Relaxed surfaces of Al39Ti19Zr2 (Pmm2)

Miller indices refer to the conventional cell with roughly a = 4.0 Å, b = 4.0 Å, c = 60.9 Å. A slab's termination, or an adsorbate's site, needn't be the most stable one. Unless it was free, the lattice is the bulk crystal's, which may come from another functional.

A (001) slab (39 Al, 19 Ti and 2 Zr atoms), relaxed in r2SCAN with the first 50 atoms held:
60
Lattice="3.9657 0 0 0 3.9747 0 0 0 73.8631" pbc="T T F"
Zr 0 0 11.834
Al 1.983 1.987 11.83
Al 1.983 0 13.937
Al 0 1.987 13.936
Ti 0 0 15.789
Al 1.983 1.987 15.992
Al 1.983 0 17.856
Ti 0 1.987 18.052
Al 0 0 19.93
Al 1.983 1.987 19.93
Ti 0 1.987 21.808
Al 1.983 0 22.008
Al 0 0 23.87
Ti 1.983 1.987 24.069
Al 1.983 0 25.95
Al 0 1.987 25.948
Ti 1.983 1.987 27.826
Al 0 0 28.029
Al 0 1.987 29.891
Ti 1.983 0 30.094
Al 0 0 31.975
Al 1.983 1.987 31.97
Ti 1.983 0 33.853
Al 0 1.987 34.048
Al 1.983 1.987 35.946
Ti 0 0 36.081
Al 1.983 0 38.056
Al 0 1.987 38.058
Ti 0 0 39.946
Ti 1.983 1.987 40.17
Al 1.983 0 42.11
Al 0 1.987 42.11
Ti 1.983 1.987 44.051
Ti 0 0 44.275
Al 1.983 0 46.165
Al 0 1.987 46.163
Ti 0 0 48.14
Al 1.983 1.987 48.275
Al 0 1.987 50.173
Ti 1.983 0 50.368
Al 0 0 52.245
Al 1.983 1.987 52.251
Ti 1.983 0 54.127
Al 0 1.987 54.33
Al 0 0 56.192
Ti 1.983 1.987 56.395
Al 1.983 0 58.271
Al 0 1.987 58.273
Ti 1.983 1.987 60.154
Al 0 0 60.351
Al 1.983 1.987 7.575
Zr 0 0 7.78
Al 1.983 0 9.725
Al 0 1.987 9.728
Al 1.983 0 62.222
Ti 0 1.987 62.408
Al 0 0 64.312
Al 1.983 1.987 64.311
Ti 0 1.987 66.129
Al 1.983 0 66.385

A (010) slab (117 Al, 57 Ti and 6 Zr atoms), relaxed in r2SCAN with the first 60 atoms held:
180
Lattice="3.9657 0 0 0 60.7933 0 0 0 24.9367" pbc="T T F"
Al 1.983 0 11.475
Ti 0 2.165 11.475
Al 1.983 4.054 11.475
Ti 0 6.03 11.475
Ti 1.983 8.258 11.475
Al 0 10.135 11.475
Ti 1.983 12.017 11.475
Al 0 14.082 11.475
Al 1.983 16.161 11.475
Al 0 18.24 11.475
Al 1.983 20.102 11.475
Al 0 22.18 11.475
Al 1.983 24.255 11.475
Ti 0 26.321 11.475
Al 1.983 28.173 11.475
Zr 0 30.276 11.475
Al 1.983 32.36 11.475
Zr 0 34.343 11.475
Al 1.983 36.541 11.475
Al 0 38.613 11.475
Al 1.983 40.691 11.475
Al 0 42.552 11.475
Al 1.983 44.632 11.475
Al 0 46.711 11.475
Ti 1.983 48.776 11.475
Al 0 50.658 11.475
Ti 1.983 52.535 11.475
Ti 0 54.763 11.475
Al 1.983 56.739 11.475
Ti 0 58.628 11.475
Al 0 0 13.462
Ti 1.983 1.94 13.462
Al 0 4.053 13.462
Al 1.983 6.165 13.462
Al 0 8.062 13.462
Al 1.983 10.141 13.462
Al 0 12.219 13.462
Ti 1.983 14.284 13.462
Al 0 16.162 13.462
Ti 1.983 18.042 13.462
Ti 0 20.303 13.462
Al 1.983 22.18 13.462
Ti 0 24.058 13.462
Al 1.983 26.118 13.462
Al 0 28.174 13.462
Al 1.983 30.281 13.462
Al 0 32.36 13.462
Al 1.983 34.61 13.462
Ti 0 36.744 13.462
Al 1.983 38.61 13.462
Ti 0 40.489 13.462
Ti 1.983 42.75 13.462
Al 0 44.631 13.462
Ti 1.983 46.509 13.462
Al 0 48.574 13.462
Al 1.983 50.652 13.462
Al 0 52.731 13.462
Al 1.983 54.629 13.462
Al 0 56.74 13.462
Ti 1.983 58.853 13.462
Al 1.983 32.366 7.333
Al 1.983 28.142 7.385
Zr 0 34.491 7.414
Al 1.983 0 7.467
Al 1.983 4.101 7.517
Al 0 10.149 7.451
Al 0 14.104 7.547
Al 1.983 16.119 7.465
Al 0 22.218 7.463
Al 1.983 24.226 7.544
Zr 0 30.257 7.473
Al 1.983 36.583 7.505
Al 0 38.578 7.456
Al 1.983 44.673 7.466
Al 0 46.688 7.547
Al 0 50.644 7.451
Al 1.983 56.692 7.517
Ti 0 2.072 7.561
Ti 0 6.076 7.591
Ti 1.983 8.221 7.604
Ti 1.983 12.153 7.624
Al 0 18.115 7.586
Al 1.983 20.226 7.584
Ti 0 26.167 7.612
Al 1.983 40.565 7.588
Al 0 42.676 7.588
Ti 1.983 48.639 7.624
Ti 1.983 52.572 7.604
Ti 0 54.717 7.591
Ti 0 58.721 7.561
Al 0 28.2 9.431
Al 1.983 30.287 9.415
Al 0 32.371 9.38
Al 1.983 34.577 9.416
Al 0 0 9.461
Ti 1.983 1.935 9.502
Al 0 4.055 9.461
Al 1.983 6.151 9.486
Al 0 8.097 9.481
Al 1.983 10.149 9.468
Al 0 12.213 9.501
Ti 1.983 14.27 9.532
Al 0 16.161 9.473
Ti 1.983 18.044 9.487
Ti 0 20.298 9.485
Al 1.983 22.179 9.474
Ti 0 24.068 9.528
Al 1.983 26.132 9.489
Ti 0 36.718 9.507
Al 1.983 38.602 9.467
Ti 0 40.49 9.488
Ti 1.983 42.747 9.488
Al 0 44.632 9.473
Ti 1.983 46.523 9.532
Al 0 48.58 9.501
Al 1.983 50.644 9.468
Al 0 52.697 9.481
Al 1.983 54.642 9.486
Al 0 56.738 9.461
Ti 1.983 58.859 9.502
Ti 0 6.059 15.428
Ti 1.983 8.254 15.448
Ti 1.983 12.031 15.403
Al 0 14.091 15.437
Al 1.983 24.262 15.442
Ti 0 26.322 15.425
Al 0 46.702 15.437
Ti 1.983 48.762 15.403
Ti 1.983 52.539 15.448
Ti 0 54.734 15.428
Al 1.983 0 15.496
Ti 0 2.164 15.48
Al 1.983 4.056 15.457
Al 0 10.143 15.461
Al 1.983 16.155 15.472
Al 0 18.21 15.454
Al 1.983 20.137 15.455
Al 0 22.192 15.473
Al 1.983 28.216 15.548
Zr 0 30.274 15.469
Zr 0 34.33 15.484
Al 1.983 36.52 15.477
Al 0 38.594 15.482
Al 1.983 40.655 15.456
Al 0 42.583 15.454
Al 1.983 44.638 15.47
Al 0 50.65 15.461
Al 1.983 56.737 15.457
Ti 0 58.629 15.48
Al 1.983 32.32 15.617
Al 1.983 6.011 17.318
Al 0 8.18 17.344
Ti 1.983 14.15 17.314
Ti 1.983 18.099 17.334
Ti 0 20.248 17.336
Ti 0 24.2 17.319
Ti 0 40.545 17.337
Ti 1.983 42.696 17.332
Ti 1.983 46.643 17.313
Al 0 52.613 17.344
Al 1.983 54.782 17.318
Al 0 0 17.391
Ti 1.983 1.968 17.444
Al 0 12.197 17.388
Al 1.983 26.148 17.418
Ti 0 36.615 17.383
Al 0 48.596 17.388
Ti 1.983 58.825 17.444
Al 0 4.094 17.474
Al 1.983 10.183 17.473
Al 0 16.158 17.488
Al 1.983 22.188 17.483
Al 0 28.17 17.544
Al 1.983 38.611 17.494
Al 0 44.635 17.488
Al 1.983 50.61 17.473
Al 0 56.699 17.474
Al 0 32.328 17.626
Al 1.983 34.6 17.566
Al 1.983 30.268 17.656

A (100) slab (117 Al, 57 Ti and 6 Zr atoms), relaxed in r2SCAN with the first 60 atoms held:
180
Lattice="3.9747 0 0 0 60.7933 0 0 0 24.9143" pbc="T T F"
Al 1.987 0 11.466
Ti 0 2.165 11.466
Al 1.987 4.053 11.466
Ti 0 6.03 11.466
Al 1.987 8.062 11.466
Al 0 10.135 11.466
Al 1.987 12.219 11.466
Al 0 14.082 11.466
Al 1.987 16.163 11.466
Al 0 18.241 11.466
Ti 1.987 20.304 11.466
Al 0 22.18 11.466
Ti 1.987 24.05 11.466
Zr 0 26.45 11.466
Al 1.987 28.434 11.466
Zr 0 30.517 11.466
Al 1.987 32.619 11.466
Ti 0 34.472 11.466
Ti 1.987 36.735 11.466
Al 0 38.613 11.466
Ti 1.987 40.491 11.466
Al 0 42.553 11.466
Al 1.987 44.631 11.466
Al 0 46.712 11.466
Al 1.987 48.574 11.466
Al 0 50.658 11.466
Al 1.987 52.731 11.466
Ti 0 54.764 11.466
Al 1.987 56.74 11.466
Ti 0 58.629 11.466
Al 0 0 13.449
Ti 1.987 1.941 13.449
Al 0 4.054 13.449
Al 1.987 6.165 13.449
Ti 0 8.258 13.449
Al 1.987 10.141 13.449
Ti 0 12.017 13.449
Ti 1.987 14.284 13.449
Al 0 16.161 13.449
Ti 1.987 18.043 13.449
Al 0 20.102 13.449
Al 1.987 22.183 13.449
Al 0 24.253 13.449
Al 1.987 26.183 13.449
Al 0 28.433 13.449
Al 1.987 30.513 13.449
Al 0 32.62 13.449
Al 1.987 34.675 13.449
Al 0 36.538 13.449
Al 1.987 38.613 13.449
Al 0 40.691 13.449
Ti 1.987 42.752 13.449
Al 0 44.633 13.449
Ti 1.987 46.509 13.449
Ti 0 48.777 13.449
Al 1.987 50.653 13.449
Ti 0 52.536 13.449
Al 1.987 54.629 13.449
Al 0 56.739 13.449
Ti 1.987 58.853 13.449
Al 1.987 28.429 7.333
Al 0 22.161 7.429
Zr 0 26.325 7.357
Al 1.987 32.678 7.365
Al 0 38.623 7.44
Al 1.987 0 7.473
Al 0 10.092 7.463
Al 1.987 16.209 7.459
Al 0 18.218 7.543
Zr 0 30.545 7.469
Al 0 42.575 7.542
Al 1.987 44.585 7.459
Al 0 50.702 7.463
Ti 0 2.092 7.576
Al 1.987 4.113 7.55
Ti 0 6.139 7.623
Al 1.987 8.087 7.551
Al 1.987 12.096 7.589
Al 0 14.212 7.581
Ti 1.987 20.17 7.617
Ti 1.987 24.083 7.578
Ti 0 34.585 7.576
Ti 1.987 36.695 7.601
Ti 1.987 40.621 7.614
Al 0 46.582 7.582
Al 1.987 48.698 7.59
Al 1.987 52.707 7.551
Ti 0 54.654 7.623
Al 1.987 56.681 7.55
Ti 0 58.702 7.576
Al 0 28.415 9.345
Al 1.987 26.231 9.383
Al 1.987 30.504 9.41
Al 0 32.596 9.407
Al 0 0 9.455
Ti 1.987 1.931 9.5
Al 0 4.055 9.469
Al 1.987 6.16 9.499
Ti 0 8.243 9.531
Al 1.987 10.138 9.469
Ti 0 12.018 9.48
Ti 1.987 14.28 9.476
Al 0 16.164 9.468
Ti 1.987 18.052 9.527
Al 0 20.108 9.493
Al 1.987 22.176 9.454
Al 0 24.247 9.451
Al 1.987 34.65 9.466
Al 0 36.574 9.482
Al 1.987 38.626 9.459
Al 0 40.685 9.491
Ti 1.987 42.741 9.526
Al 0 44.628 9.468
Ti 1.987 46.513 9.476
Ti 0 48.776 9.481
Al 1.987 50.656 9.469
Ti 0 52.551 9.531
Al 1.987 54.634 9.499
Al 0 56.739 9.469
Ti 1.987 58.862 9.5
Ti 0 6.06 15.329
Ti 0 54.734 15.329
Ti 0 2.183 15.44
Al 1.987 4.07 15.433
Al 1.987 8.064 15.413
Al 1.987 12.177 15.444
Al 0 14.108 15.441
Al 0 18.232 15.423
Ti 1.987 20.299 15.399
Ti 1.987 36.737 15.437
Al 0 38.619 15.444
Ti 1.987 40.505 15.392
Al 0 42.566 15.422
Al 0 46.686 15.441
Al 1.987 48.617 15.444
Al 1.987 52.73 15.413
Al 1.987 56.723 15.433
Ti 0 58.611 15.44
Al 1.987 0 15.481
Al 0 10.12 15.459
Al 1.987 16.165 15.456
Al 0 22.192 15.463
Ti 1.987 24.07 15.467
Zr 0 26.442 15.497
Al 1.987 28.448 15.533
Zr 0 30.501 15.482
Al 1.987 32.576 15.482
Ti 0 34.469 15.464
Al 1.987 44.63 15.455
Al 0 50.674 15.459
Ti 0 8.058 17.273
Ti 0 12.06 17.322
Ti 1.987 14.222 17.32
Ti 1.987 18.168 17.296
Al 1.987 34.582 17.324
Al 0 36.676 17.331
Ti 1.987 42.629 17.296
Ti 1.987 46.573 17.319
Ti 0 48.734 17.323
Ti 0 52.736 17.274
Al 0 0 17.35
Ti 1.987 2.014 17.4
Al 0 4.147 17.418
Al 1.987 6.1 17.353
Al 0 20.12 17.374
Al 0 24.124 17.401
Al 0 40.678 17.373
Al 1.987 54.694 17.353
Al 0 56.647 17.418
Ti 1.987 58.779 17.4
Al 1.987 10.097 17.463
Al 0 16.161 17.47
Al 1.987 22.142 17.472
Al 1.987 26.348 17.473
Al 0 32.593 17.544
Al 1.987 38.665 17.459
Al 0 44.635 17.47
Al 1.987 50.697 17.464
Al 0 28.447 17.629
Al 1.987 30.51 17.635

A (011) slab (117 Al, 57 Ti and 6 Zr atoms), relaxed in r2SCAN with the first 68 atoms held:
180
Lattice="3.9657 0 0 0 60.9231 0 0 0 26.7748" pbc="T T F"
Ti 0 26.784 11.206
Al 0 57.268 11.205
Al 1.983 24.722 11.341
Al 1.983 55.16 11.342
Al 0 22.652 11.476
Al 0 53.267 11.466
Al 1.983 20.578 11.612
Al 1.983 51.193 11.602
Al 0 18.72 11.733
Al 0 49.119 11.737
Al 1.983 16.645 11.869
Ti 1.983 47.058 11.872
Al 0 14.57 12.005
Al 0 45.184 11.995
Ti 1.983 12.51 12.139
Ti 1.983 43.307 12.117
Al 0 10.632 12.262
Ti 0 41.051 12.265
Ti 1.983 8.759 12.385
Al 1.983 39.176 12.387
Ti 0 6.535 12.53
Ti 0 37.314 12.509
Al 1.983 35.185 12.648
Al 1.983 4.564 12.659
Ti 0 2.679 12.782
Al 0 32.939 12.795
Al 1.983 0.518 12.923
Al 1.983 30.864 12.931
Al 0 28.763 13.068
Ti 0 59.281 13.065
Al 1.983 26.711 13.202
Al 1.983 57.396 13.188
Ti 0 24.655 13.337
Ti 0 55.425 13.317
Al 1.983 22.781 13.459
Ti 1.983 53.201 13.462
Ti 0 20.908 13.582
Al 0 51.328 13.585
Ti 1.983 18.652 13.729
Ti 1.983 49.45 13.707
Al 0 47.39 13.842
Al 0 16.776 13.852
Ti 1.983 14.902 13.974
Al 1.983 45.315 13.978
Al 0 12.841 14.109
Al 0 43.24 14.113
Al 1.983 10.767 14.245
Al 1.983 41.383 14.235
Al 0 8.693 14.38
Al 0 39.309 14.37
Al 1.983 6.8 14.504
Al 1.983 37.241 14.506
Al 0 4.692 14.642
Zr 0 35.048 14.649
Ti 1.983 2.584 14.78
Al 1.983 33.069 14.778
Al 0 0.648 14.906
Zr 0 30.99 14.914
Ti 1.983 59.635 15.033
Al 1.983 28.891 15.051
Ti 0 27.043 15.172
Al 0 57.527 15.171
Al 1.983 24.981 15.307
Al 1.983 55.42 15.309
Al 0 22.911 15.442
Al 0 53.526 15.432
Al 1.983 20.837 15.578
Al 1.983 51.452 15.568
Al 0 22.355 7.488
Al 1.983 50.876 7.64
Al 0 52.815 7.646
Al 1.983 20.452 7.757
Al 0 48.885 7.831
Al 1.983 16.345 7.873
Al 0 18.369 7.892
Al 0 44.924 7.975
Ti 1.983 46.941 8.024
Al 0 14.338 8.083
Al 0 10.384 8.246
Ti 1.983 12.394 8.287
Ti 1.983 42.998 8.26
Al 1.983 38.913 8.364
Ti 0 40.852 8.395
Ti 1.983 8.469 8.524
Al 0 32.636 8.643
Al 1.983 34.907 8.555
Ti 0 36.93 8.606
Al 1.983 4.351 8.707
Ti 0 6.327 8.652
Al 1.983 30.583 8.743
Al 1.983 0.256 8.931
Ti 0 2.329 8.886
Al 0 28.512 8.985
Ti 0 59.114 9.166
Al 1.983 26.492 9.255
Ti 0 55.14 9.349
Al 1.983 57.12 9.263
Al 1.983 22.592 9.432
Ti 0 24.498 9.398
Ti 1.983 52.942 9.524
Al 0 51.027 9.643
Ti 0 20.613 9.665
Ti 1.983 18.387 9.777
Ti 1.983 49.145 9.815
Al 0 16.506 9.873
Al 0 47.109 9.892
Al 1.983 45.056 9.991
Ti 1.983 14.63 10.054
Al 0 43.009 10.141
Al 0 12.575 10.155
Al 1.983 10.515 10.259
Al 1.983 41.085 10.264
Al 0 8.468 10.406
Al 0 39.028 10.374
Al 1.983 6.527 10.538
Al 1.983 36.96 10.514
Al 0 4.434 10.65
Al 1.983 32.759 10.642
Zr 0 34.774 10.649
Ti 1.983 2.321 10.83
Al 0 0.39 10.917
Zr 0 30.731 10.933
Al 1.983 28.667 10.989
Ti 1.983 59.39 11.09
Al 0 18.929 15.702
Al 0 49.387 15.684
Ti 1.983 47.328 15.795
Al 1.983 16.891 15.856
Al 0 14.834 15.959
Al 0 45.446 15.975
Ti 1.983 12.778 16.057
Ti 1.983 43.564 16.083
Al 0 10.897 16.239
Ti 0 41.311 16.23
Ti 1.983 9.013 16.351
Al 1.983 39.43 16.375
Ti 0 6.821 16.473
Ti 0 37.548 16.458
Al 1.983 4.824 16.633
Al 1.983 35.419 16.688
Ti 0 2.933 16.782
Al 1.983 0.781 16.938
Al 0 33.224 16.868
Al 1.983 31.148 16.967
Ti 0 59.565 17.028
Al 1.983 27.002 17.121
Al 0 29.069 17.073
Al 1.983 57.672 17.099
Ti 0 55.63 17.231
Ti 0 24.937 17.258
Ti 1.983 53.49 17.407
Ti 0 21.072 17.451
Al 1.983 22.965 17.523
Ti 1.983 49.577 17.549
Ti 1.983 18.946 17.585
Al 0 51.564 17.586
Ti 1.983 15.013 17.828
Al 0 47.629 17.757
Al 0 17.024 17.872
Al 0 13.071 18.029
Al 0 43.617 17.983
Al 1.983 45.615 17.977
Al 1.983 41.512 18.121
Al 0 9.063 18.249
Al 1.983 11.07 18.245
Al 1.983 6.896 18.363
Al 0 39.537 18.383
Al 1.983 37.547 18.466
Al 0 4.995 18.644
Zr 0 35.466 18.691
Al 0 0.889 18.828
Ti 1.983 2.872 18.756
Zr 0 31.236 18.907
Al 1.983 33.35 18.91
Ti 0 27.164 18.976
Ti 1.983 59.821 18.983
Al 1.983 29.128 19.122
Al 1.983 55.912 19.103
Al 0 57.739 19.134
Al 1.983 25.299 19.165
